Relaxed crystal structures

Cs2LiLuBr6 (Fm-3m), relaxed in r2SCAN+rVV10:
{"group": "Fm-3m", "cell": {"a": 10.878}, "sites": [["Cs", "8c", 0.25, 0.25, 0.25], ["Li", "4a", 0, 0, 0], ["Lu", "4b", 0.5, 0.5, 0.5], ["Br", "24e", 0.2497, 0, 0]]}
